Relaxed surfaces of CsAs2Ru8Ge4Y3Si2 (P4/mmm)

Miller indices refer to the conventional cell with roughly a = 4.2 Å, c = 21.6 Å. A slab's termination, or an adsorbate's site, needn't be the most stable one. Unless it was free, the lattice is the bulk crystal's, which may come from another functional.

A (001) slab (4 As, 2 Cs, 8 Ge, 16 Ru, 4 Si and 6 Y atoms), relaxed in r2SCAN:
40
Lattice="5.9569 0 0 0 5.9569 0 0 0 38.0145" pbc="T T F"
Cs 0 0 8.537
As 2.978 0 10.572
As 0 2.978 10.572
Ru 1.499 1.499 11.735
Ru 4.458 1.499 11.735
Ru 1.499 4.458 11.735
Ru 4.458 4.458 11.735
Ge 0 0 12.895
Ge 2.978 2.978 12.93
Y 2.978 0 14.174
Y 0 2.978 14.174
Ge 0 0 15.446
Ge 2.978 2.978 15.464
Ru 1.487 1.487 16.653
Ru 4.47 1.487 16.653
Ru 1.487 4.47 16.653
Ru 4.47 4.47 16.653
Si 2.978 0 17.733
Si 0 2.978 17.733
Y 0 0 19.009
Y 2.978 2.978 19.005
Si 2.978 0 20.281
Si 0 2.978 20.281
Ru 1.491 1.491 21.362
Ru 4.466 1.491 21.362
Ru 1.491 4.466 21.362
Ru 4.466 4.466 21.362
Ge 0 0 22.551
Ge 2.978 2.978 22.568
Y 2.978 0 23.84
Y 0 2.978 23.84
Ge 0 0 25.085
Ge 2.978 2.978 25.119
Ru 1.479 1.479 26.28
Ru 4.478 1.479 26.28
Ru 1.479 4.478 26.28
Ru 4.478 4.478 26.28
As 2.978 0 27.442
As 0 2.978 27.442
Cs 2.978 2.978 29.477

A (101) slab (6 As, 3 Cs, 12 Ge, 24 Ru, 6 Si and 9 Y atoms), relaxed in r2SCAN with the first 24 atoms held:
60
Lattice="4.2122 0 0 0 22.0408 0 0 0 29.7157" pbc="T T F"
Ge 0 3.834 12.549
Y 2.106 14.965 12.571
Ge 0 6.329 13.035
Ru 0 17.349 13.035
Ru 2.106 7.504 13.264
As 2.106 18.487 13.257
Y 0 9.813 13.713
As 2.106 1.139 14.17
Ru 2.106 12.122 14.163
Ru 0 2.277 14.392
Ge 0 13.297 14.392
Y 2.106 4.661 14.856
Ge 0 15.792 14.878
Ru 2.106 16.946 15.102
Ru 0 7.101 15.331
Si 2.106 8.16 15.537
Cs 0 20.431 15.781
Si 2.106 10.661 16.024
Ru 0 11.72 16.23
Ru 2.106 1.875 16.459
Ge 0 3.029 16.684
Y 2.106 14.16 16.705
Ge 0 5.524 17.17
Ru 0 16.544 17.17
Ru 2.106 3.736 8.35
Ge 0 4.867 8.367
Ge 0 7.406 8.801
Ru 2.106 8.488 9.243
Y 0 10.614 9.722
As 2.106 2.064 9.988
Ru 2.106 12.79 10.091
Ge 0 13.967 10.123
Ru 0 3.224 10.23
Y 2.106 5.515 10.618
Ge 0 16.486 10.711
Ru 2.106 17.537 11.11
Ru 0 7.949 11.21
Cs 0 21.25 11.351
Si 2.106 8.997 11.489
Si 2.106 11.431 11.953
Ru 0 12.508 12.101
Ru 2.106 2.677 12.317
Ru 2.106 6.691 17.385
As 2.106 17.661 17.431
Y 0 8.982 17.909
Ru 2.106 11.301 18.284
Ru 0 1.611 18.536
Ge 0 12.459 18.51
As 2.106 0.599 18.672
Y 2.106 3.754 18.877
Ge 0 14.932 18.922
Ru 2.106 16.067 19.283
Ru 0 6.343 19.425
Si 2.106 7.347 19.646
Si 2.106 9.847 20.139
Cs 0 19.381 20.182
Ru 0 10.865 20.306
Y 2.106 13.354 20.758
Ru 0 15.441 21.224
As 2.106 16.333 21.743

A (113) slab (8 As, 4 Cs, 16 Ge, 32 Ru, 8 Si and 12 Y atoms), relaxed in r2SCAN with the first 34 atoms held:
80
Lattice="5.9569 0 0 2.9785 23.4071 0 0 0 26.964" pbc="T T F"
Ge 5.957 2.094 11.371
Ru 1.489 6.118 11.421
Ru 4.468 6.118 11.421
Si 5.957 10.038 11.429
As 2.978 17.787 11.407
Y 2.978 3.252 11.849
Ru 1.489 0.439 12.298
Ru 4.468 0.439 12.298
Ge 5.957 4.444 12.341
Ge 2.978 12.142 12.298
Ru 4.468 16.147 12.341
Ru 7.446 16.147 12.341
Cs 5.957 19.996 12.319
Y 5.957 13.334 12.79
Si 2.978 6.547 13.21
Ru 1.489 10.467 13.217
Ru 4.468 10.467 13.217
As 2.978 22.205 13.232
Ge 2.978 14.491 13.268
Y 5.957 7.724 13.696
Ge 2.978 0.957 14.123
Ru 1.489 4.981 14.174
Ru 4.468 4.981 14.174
Si 2.978 8.901 14.182
As 5.957 16.65 14.16
Y 5.957 2.115 14.602
Ge 2.978 3.307 15.094
Ge 5.957 11.005 15.051
Ru 4.468 15.01 15.094
Ru 7.446 15.01 15.094
Cs 2.978 18.859 15.072
Ru 4.468 22.709 15.051
Ru 7.446 22.709 15.051
Y 2.978 12.197 15.543
Y 5.957 10.306 8.141
As 5.957 18.358 8.631
Ge 2.978 3.48 8.666
Si 2.978 10.153 8.811
Ru 1.56 8.224 9.079
Ru 4.397 8.224 9.079
Cs 2.978 21.075 9.089
Y 5.957 4.432 9.34
Ge 2.978 6.132 9.376
Ru 1.491 1.837 9.581
Ru 4.466 1.837 9.581
Ge 5.957 13.099 9.569
Ru 4.285 17.018 9.586
Ru 7.629 17.018 9.586
Y 2.978 14.333 10.166
Ru 1.541 11.408 10.339
Ru 4.416 11.408 10.339
As 2.978 0.105 10.396
Ge 5.957 15.49 10.493
Si 5.957 7.749 10.725
Y 2.978 8.798 11.329
As 5.957 20.947 15.829
Si 5.957 5.452 15.943
Ge 5.957 13.297 15.897
Y 2.978 6.678 16.072
Ru 1.543 9.357 16.051
Ru 4.413 9.357 16.051
Si 5.957 7.744 16.602
Ge 2.978 23.333 16.908
Ru 1.53 4.036 16.994
Ru 4.426 4.036 16.994
As 2.978 15.304 16.995
Y 2.978 1.13 17.208
Ru 4.486 13.551 17.744
Ru 7.427 13.551 17.744
Ru 4.672 21.733 17.694
Ru 7.242 21.733 17.694
Ge 5.957 2.39 17.783
Ge 2.978 9.087 18.126
Y 5.957 10.973 18.073
Ru 1.451 7.105 18.257
Ru 4.506 7.105 18.257
Cs 5.957 17.735 18.315
Si 2.978 5.219 18.491
Ge 2.978 11.918 18.679
As 2.978 20.411 18.652

A (100) slab (6 As, 3 Cs, 12 Ge, 24 Ru, 6 Si and 9 Y atoms), relaxed in r2SCAN with the first 20 atoms held:
60
Lattice="4.2122 0 0 0 21.6345 0 0 0 26.9105" pbc="T T F"
Cs 0 0 12.402
Ru 2.106 3.55 12.402
Ge 0 4.726 12.402
Ge 0 7.268 12.402
Ru 2.106 8.465 12.402
Y 0 10.817 12.402
Ru 2.106 13.17 12.402
Ge 0 14.366 12.402
Ge 0 16.909 12.402
Ru 2.106 18.085 12.402
As 2.106 2.39 14.508
Ru 0 3.55 14.508
Y 2.106 5.978 14.508
Ru 0 8.465 14.508
Si 2.106 9.544 14.508
Si 2.106 12.091 14.508
Ru 0 13.17 14.508
Y 2.106 15.656 14.508
Ru 0 18.085 14.508
As 2.106 19.244 14.508
Cs 0 0 8.118
Ge 0 4.863 8.11
Ge 0 7.459 8.055
Ge 0 14.175 8.055
Ge 0 16.772 8.11
Ru 2.106 3.743 8.332
Ru 2.106 8.619 8.27
Y 0 10.817 8.335
Ru 2.106 13.016 8.27
Ru 2.106 17.891 8.332
Y 2.106 6.008 10.182
Y 2.106 15.626 10.182
As 2.106 2.421 10.271
Ru 0 3.619 10.257
Ru 0 8.491 10.3
Ru 0 13.144 10.3
Ru 0 18.015 10.257
As 2.106 19.214 10.271
Si 2.106 9.575 10.367
Si 2.106 12.059 10.367
Ge 0 4.791 16.531
Ge 0 16.844 16.531
Ge 0 7.299 16.6
Ru 2.106 8.478 16.602
Ru 2.106 13.157 16.602
Ge 0 14.336 16.6
Ru 2.106 3.604 16.656
Y 0 10.817 16.681
Ru 2.106 18.03 16.656
Cs 0 0 17.268
Y 2.106 6.005 18.624
Y 2.106 15.629 18.624
Ru 0 3.869 18.699
Ru 0 8.516 18.672
Si 2.106 9.548 18.703
Si 2.106 12.086 18.703
Ru 0 13.118 18.672
Ru 0 17.766 18.699
As 2.106 2.896 19.024
As 2.106 18.738 19.024

A (102) slab (6 As, 3 Cs, 12 Ge, 24 Ru, 6 Si and 9 Y atoms), relaxed in r2SCAN with the first 23 atoms held:
60
Lattice="4.2122 0 0 0 23.2169 0 0 0 29.6834" pbc="T T F"
Ge 0 2.875 12.542
Ge 0 15.756 13.037
Si 2.106 10.503 13.252
Ge 0 5.244 13.464
Ru 2.106 16.852 13.464
Ru 0 11.508 13.643
As 2.106 23.151 13.657
Ru 2.106 6.359 13.898
Ru 0 1.015 14.078
Y 2.106 13.825 14.545
Y 0 8.552 14.752
Cs 0 20.16 14.752
Y 2.106 3.278 14.959
Ru 0 16.088 15.427
Ru 2.106 10.744 15.606
As 2.106 17.169 15.847
Ru 0 5.595 15.861
Ru 2.106 0.251 16.04
Ge 0 11.859 16.04
Si 2.106 6.601 16.252
Ge 0 1.347 16.467
Ge 0 14.228 16.962
Si 2.106 8.974 17.177
Ru 2.106 3.535 8.399
Ge 0 4.642 8.612
Ge 0 7.07 9.497
As 2.106 1.588 9.704
Ru 2.106 8.055 10.115
Ru 0 2.688 10.15
Cs 0 21.77 10.687
Y 2.106 15.59 10.89
Y 2.106 4.863 10.951
Y 0 10.096 10.963
Ru 0 17.528 11.508
As 2.106 18.56 11.531
Ru 2.106 12.27 11.749
Ge 0 13.362 11.92
Ru 0 7.17 11.957
Ru 2.106 1.78 12.104
Si 2.106 8.154 12.417
Ge 0 3.695 17.341
Ru 2.106 15.329 17.392
Ru 0 9.983 17.589
Ru 2.106 4.783 17.782
As 2.106 21.817 17.964
Ru 0 22.834 18.033
Y 2.106 12.303 18.568
Y 0 6.983 18.703
Y 2.106 1.685 18.784
Cs 0 18.597 18.809
Ru 0 14.488 19.35
Ru 2.106 9.12 19.495
Ru 0 3.992 19.715
As 2.106 15.596 19.78
Ge 0 10.208 20.033
Si 2.106 4.927 20.117
Si 2.106 7.264 20.945
Ge 0 12.601 20.947
Ru 2.106 13.691 21.138
Ru 0 8.184 21.311

A (102) slab (6 As, 3 Cs, 12 Ge, 24 Ru, 6 Si and 9 Y atoms), relaxed in r2SCAN with the first 20 atoms held:
60
Lattice="4.2122 0 0 0 23.2169 0 0 0 27.6598" pbc="T T F"
Ge 0 14.228 12.115
Si 2.106 8.974 12.33
Ge 0 3.716 12.542
Ru 2.106 15.324 12.542
Ru 0 9.98 12.721
As 2.106 21.623 12.735
Ru 2.106 4.831 12.976
Ru 0 22.704 13.156
Y 2.106 12.297 13.623
Y 0 7.023 13.83
Cs 0 18.632 13.83
Y 2.106 1.75 14.037
Ru 0 14.559 14.504
Ru 2.106 9.215 14.684
Ru 0 4.067 14.939
As 2.106 15.64 14.925
Ge 0 10.331 15.118
Ru 2.106 21.94 15.118
Si 2.106 5.072 15.33
Ge 0 23.035 15.545
Ge 0 14.939 8.163
Si 2.106 10.582 8.464
Ru 2.106 16.1 8.544
Ge 0 5.17 8.604
As 2.106 0.382 8.708
Ru 0 11.531 8.793
Ru 2.106 6.196 9.117
Ru 0 1.198 9.311
Cs 0 20.352 9.632
Y 2.106 13.681 9.846
Y 0 8.562 9.949
Y 2.106 3.327 10.091
Ru 0 15.931 10.443
As 2.106 17.046 10.747
Ru 2.106 10.723 10.764
Ru 0 5.599 11.014
Ru 2.106 0.274 11.156
Ge 0 11.847 11.212
Si 2.106 6.609 11.408
Ge 0 1.362 11.668
Ge 0 12.684 15.992
Si 2.106 7.437 16.252
Ge 0 2.199 16.448
Ru 2.106 13.772 16.504
Ru 0 8.447 16.646
Ru 2.106 3.324 16.896
As 2.106 20.217 16.913
Ru 0 21.332 17.217
Y 2.106 10.72 17.569
Y 0 5.484 17.711
Y 2.106 0.365 17.813
Cs 0 16.911 18.027
Ru 0 12.848 18.349
Ru 2.106 7.85 18.543
Ru 0 2.515 18.867
As 2.106 13.665 18.952
Ge 0 8.876 19.056
Ru 2.106 21.164 19.116
Si 2.106 3.464 19.196
Ge 0 22.324 19.497

A (201) slab (10 As, 5 Cs, 20 Ge, 40 Ru, 10 Si and 15 Y atoms), relaxed in r2SCAN with the first 36 atoms held:
100
Lattice="4.2122 0 0 0 43.4736 0 0 0 26.6293" pbc="T T F"
Si 2.106 11.83 11.458
Ru 0 12.904 11.562
Ru 2.106 34.641 11.562
Ge 0 35.832 11.678
Y 2.106 15.378 11.803
Ge 0 38.362 11.924
Ru 0 17.795 12.038
Ru 2.106 39.532 12.038
As 2.106 18.95 12.151
Cs 0 43.065 12.382
As 2.106 23.708 12.614
Ru 2.106 3.125 12.726
Ru 0 24.862 12.726
Ge 0 4.296 12.84
Y 2.106 27.279 12.962
Ge 0 6.826 13.087
Ru 2.106 8.017 13.203
Ru 0 29.754 13.203
Si 2.106 30.827 13.307
Y 0 10.358 13.43
Si 2.106 33.363 13.554
Ru 2.106 12.7 13.658
Ru 0 34.437 13.658
Ge 0 13.891 13.774
Y 2.106 36.911 13.899
Ge 0 16.421 14.021
Ru 2.106 17.591 14.135
Ru 0 39.328 14.135
As 2.106 40.483 14.247
Cs 0 21.125 14.479
As 2.106 1.767 14.71
Ru 0 2.921 14.823
Ru 2.106 24.658 14.823
Ge 0 25.828 14.936
Y 2.106 5.338 15.058
Ge 0 28.358 15.183
As 2.106 24.611 8.178
Cs 0 0.001 8.259
Ge 0 4.85 8.569
Ru 0 25.555 8.601
Ru 2.106 3.711 8.689
Ge 0 7.435 8.788
Y 2.106 27.681 8.867
Ru 2.106 8.563 9.1
Ru 0 30.209 9.064
Si 2.106 31.238 9.131
Y 0 10.764 9.385
Si 2.106 33.778 9.373
Ru 2.106 13.015 9.506
Ge 0 14.177 9.453
Ru 0 34.798 9.51
As 2.106 40.601 9.704
Ge 0 16.735 9.803
Y 2.106 37.454 9.799
Cs 0 21.693 9.899
Ru 0 39.606 9.956
Ru 2.106 17.819 10.099
As 2.106 2.217 10.501
Ru 0 3.412 10.591
Ru 2.106 25.119 10.599
Y 2.106 5.779 10.756
Ge 0 26.298 10.834
Ge 0 28.795 11.005
Ru 0 8.252 11.115
Ru 2.106 29.972 11.118
Si 2.106 9.334 11.276
Y 0 32.317 11.267
Ru 0 7.829 15.29
Si 2.106 8.918 15.339
Ru 2.106 29.543 15.283
Si 2.106 11.381 15.571
Y 0 31.879 15.587
Ru 0 12.454 15.744
Ru 2.106 34.218 15.742
Ge 0 35.396 15.857
Ge 0 37.895 16.029
Y 2.106 14.953 16.098
Ru 0 17.24 16.271
Ru 2.106 39.074 16.268
As 2.106 18.415 16.392
Ru 2.106 2.906 16.759
Ru 0 24.629 16.931
Y 2.106 26.859 17.031
Cs 0 42.496 16.974
Ge 0 3.995 17.055
As 2.106 23.613 17.061
Ru 2.106 7.732 17.319
Ge 0 6.56 17.393
Ru 0 29.389 17.353
Y 0 9.938 17.48
Si 2.106 30.414 17.472
Si 2.106 32.945 17.725
Ru 2.106 12.103 17.758
Ru 0 33.974 17.794
Y 2.106 36.507 17.991
Ge 0 13.222 18.085
Ru 2.106 16.926 18.195
Ge 0 15.797 18.289
Ru 0 38.632 18.266
As 2.106 39.579 18.685

A (201) slab (10 As, 5 Cs, 20 Ge, 40 Ru, 10 Si and 15 Y atoms), relaxed in r2SCAN with the first 39 atoms held:
100
Lattice="4.2122 0 0 0 43.4736 0 0 0 27.0872" pbc="T T F"
Y 2.106 36.911 11.572
Ge 0 16.421 11.693
Ru 2.106 17.591 11.807
Ru 0 39.328 11.807
As 2.106 40.483 11.919
Cs 0 21.125 12.151
As 2.106 1.767 12.382
Ru 0 2.921 12.495
Ru 2.106 24.658 12.495
Ge 0 25.828 12.609
Y 2.106 5.338 12.73
Ge 0 28.358 12.855
Ru 0 7.813 12.971
Ru 2.106 29.55 12.971
Si 2.106 8.887 13.075
Y 0 31.891 13.199
Si 2.106 11.422 13.322
Ru 0 12.496 13.427
Ru 2.106 34.232 13.427
Ge 0 35.424 13.543
Y 2.106 14.97 13.668
Ge 0 37.954 13.789
Ru 0 17.387 13.903
Ru 2.106 39.124 13.903
As 2.106 18.542 14.015
Cs 0 42.657 14.247
As 2.106 23.299 14.479
Ru 2.106 2.717 14.591
Ru 0 24.454 14.591
Ge 0 3.887 14.705
Y 2.106 26.871 14.826
Ge 0 6.418 14.951
Ru 2.106 7.609 15.067
Ru 0 29.345 15.067
Si 2.106 30.419 15.172
Y 0 9.95 15.295
Si 2.106 32.955 15.418
Ru 2.106 12.292 15.523
Ru 0 34.028 15.523
As 2.106 2.662 7.948
Ru 0 3.609 8.36
Y 2.106 5.735 8.639
Ge 0 28.752 8.67
Ru 0 8.278 8.836
Si 2.106 9.309 8.907
Ru 2.106 29.903 8.883
Si 2.106 11.845 9.161
Y 0 32.271 9.194
Ge 0 35.676 9.239
Ru 0 12.872 9.286
Ru 2.106 34.498 9.306
Y 2.106 15.399 9.597
As 2.106 18.635 9.567
Ge 0 38.25 9.57
Ru 0 17.62 9.699
Cs 0 43.229 9.657
Ru 2.106 39.336 9.872
As 2.106 24.078 10.112
Ru 2.106 3.174 10.365
Ru 0 25.034 10.407
Ge 0 4.351 10.597
Y 2.106 27.311 10.6
Ge 0 6.851 10.771
Ru 2.106 8.031 10.888
Ru 0 29.76 10.885
Y 0 10.377 11.04
Si 2.106 30.837 11.019
Si 2.106 33.312 11.288
Ru 0 34.408 11.338
Ru 2.106 12.711 11.351
Ge 0 13.899 11.462
Ge 0 13.464 15.627
Ge 0 15.957 15.797
Y 2.106 36.498 15.883
Ru 2.106 17.14 16.033
Ru 0 38.857 16.036
As 2.106 40.051 16.122
Ru 2.106 24.428 16.528
As 2.106 1.497 16.742
Cs 0 20.559 16.73
Ru 0 2.67 16.764
Y 2.106 5.023 16.796
Ge 0 25.514 16.829
Ru 2.106 29.228 17.119
Ru 0 7.366 17.176
Si 2.106 8.442 17.248
Ge 0 28.067 17.175
Y 0 31.491 17.237
Si 2.106 11.005 17.496
Ru 0 12.032 17.558
Ru 2.106 33.737 17.568
Y 2.106 14.579 17.761
Ge 0 34.861 17.852
Ru 2.106 38.575 17.946
Ru 0 16.71 18.029
Ge 0 37.44 18.073
As 2.106 17.655 18.449
Cs 0 42.293 18.463
Ru 2.106 2.961 18.639
Ge 0 4.161 18.742

A (113) slab (8 As, 4 Cs, 16 Ge, 32 Ru, 8 Si and 12 Y atoms), relaxed in r2SCAN with the first 33 atoms held:
80
Lattice="5.9569 0 0 2.9785 23.4071 0 0 0 27.4502" pbc="T T F"
Ru 1.489 1.576 11.87
Ru 4.468 1.576 11.87
Ge 2.978 5.581 11.913
Ge 5.957 13.279 11.87
Ru 4.468 17.284 11.913
Ru 7.446 17.284 11.913
Cs 2.978 21.133 11.892
Y 2.978 14.471 12.363
Si 5.957 7.684 12.782
Ru 1.489 11.604 12.79
Ru 4.468 11.604 12.79
Ge 5.957 15.628 12.841
As 5.957 23.342 12.804
Y 2.978 8.861 13.268
Ge 5.957 2.094 13.696
Ru 1.489 6.118 13.747
Ru 4.468 6.118 13.747
As 2.978 17.787 13.732
Si 5.957 10.038 13.754
Y 2.978 3.252 14.174
Ru 1.489 0.439 14.623
Ru 4.468 0.439 14.623
Ge 2.978 12.142 14.623
Cs 5.957 19.996 14.645
Ge 5.957 4.444 14.666
Ru 4.468 16.147 14.666
Ru 7.446 16.147 14.666
Y 5.957 13.334 15.115
Si 2.978 6.547 15.535
Ru 1.489 10.467 15.543
Ru 4.468 10.467 15.543
Ge 2.978 14.491 15.594
As 2.978 22.205 15.557
Ge 5.957 4.313 8.142
As 2.978 19.587 8.308
Ru 1.553 8.389 8.417
Ru 4.404 8.389 8.417
Cs 5.957 22.256 8.605
Y 2.978 5.733 8.799
Ge 5.957 6.695 9.077
Ge 2.978 14.269 9.083
Ru 1.557 2.83 9.208
Ru 4.4 2.83 9.208
Ru 4.671 18.275 9.276
Ru 7.243 18.275 9.276
Y 5.957 15.509 9.716
As 5.957 1.151 9.987
Si 2.978 8.85 10.147
Ru 4.492 12.731 10.107
Ru 7.421 12.731 10.107
Ge 2.978 16.657 10.064
Y 5.957 9.948 10.349
Ge 2.978 3.282 11.046
Ru 1.465 7.242 10.999
Ru 4.491 7.242 10.999
Si 2.978 11.177 11.001
As 5.957 19.041 11.151
Y 5.957 4.307 11.274
Y 5.957 7.861 15.988
Si 2.978 8.873 16.404
Ge 2.978 0.982 16.488
Ru 1.481 4.986 16.537
Ru 4.476 4.986 16.537
As 5.957 16.614 16.526
Y 5.957 2.154 16.807
Ge 2.978 3.348 17.354
Ge 5.957 11.018 17.433
Ru 4.426 14.951 17.376
Ru 7.488 14.951 17.376
Ru 4.283 22.897 17.401
Ru 7.631 22.897 17.401
Y 2.978 12.28 17.711
Cs 2.978 18.895 17.976
Si 5.957 5.708 18.136
Ru 1.607 9.343 18.226
Ru 4.35 9.343 18.226
Ge 5.957 13.423 18.369
As 5.957 21.559 18.357
Y 2.978 6.77 18.504
Si 5.957 7.899 19.13
